Relaxed crystal structures

CeMnSi2 (Cmcm), relaxed in r2SCAN:
{"group": "Cmcm", "cell": {"a": 4.15, "b": 17.548, "c": 4.099}, "sites": [["Ce", "4c", 0, 0.0989, 0.25], ["Mn", "4c", 0, 0.7503, 0.25], ["Si", "4c", 0, 0.329, 0.25], ["Si", "4c", 0, 0.4668, 0.25]]}

PrMnSi2 (Cmcm), relaxed in r2SCAN:
{"group": "Cmcm", "cell": {"a": 4.197, "b": 17.581, "c": 4.096}, "sites": [["Pr", "4c", 0, 0.1001, 0.25], ["Mn", "4c", 0, 0.7506, 0.25], ["Si", "4c", 0, 0.3271, 0.25], ["Si", "4c", 0, 0.4654, 0.25]]}

PuFeSi2 (P21/m), relaxed in r2SCAN:
{"group": "P2_1/m", "cell": {"a": 4.291, "b": 3.981, "c": 7.873, "beta": 104.43}, "sites": [["Pu", "2e", 0.1073, 0.25, 0.2025], ["Fe", "2e", 0.3898, 0.25, 0.6076], ["Si", "2e", 0.4358, 0.25, 0.9018], ["Si", "2e", 0.8291, 0.25, 0.5024]]}

PuFeSi2 (Cmcm), relaxed in r2SCAN:
{"group": "Cmcm", "cell": {"a": 3.97, "b": 17.545, "c": 3.888}, "sites": [["Pu", "4c", 0, 0.0983, 0.25], ["Fe", "4c", 0, 0.752, 0.25], ["Si", "4c", 0, 0.3274, 0.25], ["Si", "4c", 0, 0.4632, 0.25]]}

MnFeSi2 (Immm), relaxed in r2SCAN:
{"group": "Immm", "cell": {"a": 4.799, "b": 7.633, "c": 16.109}, "sites": [["Mn", "4i", 0, 0, 0.139], ["Mn", "8l", 0, 0.2683, 0.4066], ["Fe", "4g", 0, 0.2483, 0], ["Fe", "8k", 0.25, 0.25, 0.25], ["Si", "4e", 0.2569, 0, 0], ["Si", "4f", 0.2591, 0.5, 0], ["Si", "4i", 0, 0, 0.3023], ["Si", "4j", 0.5, 0, 0.2053], ["Si", "8l", 0, 0.3462, 0.1335]]}
